Relaxed crystal structures

LiNiGe (Pnma), relaxed in r2SCAN:
{"group": "Pnma", "cell": {"a": 6.926, "b": 3.937, "c": 6.186}, "sites": [["Li", "4c", -0.0252, 0.25, 0.6661], ["Ni", "4c", 0.1243, 0.25, 0.052], ["Ge", "4c", 0.7978, 0.25, 0.1307]]}

LiCoGe (P63/mmc), relaxed in r2SCAN:
{"group": "P6_3/mmc", "cell": {"a": 4.107, "c": 4.969}, "sites": [["Li", "2a", 0, 0, 0], ["Co", "2c", "1/3", "2/3", 0.25], ["Ge", "2d", "1/3", "2/3", 0.75]]}

LiCoGe (Pnma), relaxed in r2SCAN:
{"group": "Pnma", "cell": {"a": 6.749, "b": 3.762, "c": 6.482}, "sites": [["Li", "4c", 0.0042, 0.25, 0.6609], ["Co", "4c", 0.1301, 0.25, 0.0568], ["Ge", "4c", 0.7952, 0.25, 0.1324]]}

LiCuGe (Pnma), relaxed in r2SCAN:
{"group": "Pnma", "cell": {"a": 6.446, "b": 4.023, "c": 6.912}, "sites": [["Li", "4c", -0.0001, 0.25, 0.6799], ["Cu", "4c", 0.1475, 0.25, 0.0438], ["Ge", "4c", 0.7849, 0.25, 0.1346]]}

LiCuGe (P-6m2), no spin, relaxed in r2SCAN:
{"group": "P-6m2", "cell": {"a": 4.167, "c": 2.833}, "sites": [["Li", "1a", 0, 0, 0], ["Cu", "1d", "1/3", "2/3", 0.5], ["Ge", "1f", "2/3", "1/3", 0.5]]}

LiBeGe (P-6m2), relaxed in r2SCAN:
{"group": "P-6m2", "cell": {"a": 3.962, "c": 8.851}, "sites": [["Li", "1b", 0, 0, 0.5], ["Li", "2g", 0, 0, 0.1666], ["Be", "1c", "1/3", "2/3", 0], ["Ge", "1e", "2/3", "1/3", 0], ["Ge", "2h", "1/3", "2/3", 0.3518], ["Be", "2i", "2/3", "1/3", 0.2895]]}

LiZnSi (P-6m2), relaxed in r2SCAN:
{"group": "P-6m2", "cell": {"a": 4.159, "c": 9.137}, "sites": [["Li", "1b", 0, 0, 0.5], ["Li", "2g", 0, 0, 0.1676], ["Zn", "1c", "1/3", "2/3", 0], ["Si", "1e", "2/3", "1/3", 0], ["Si", "2h", "1/3", "2/3", 0.3687], ["Zn", "2i", "2/3", "1/3", 0.295]]}
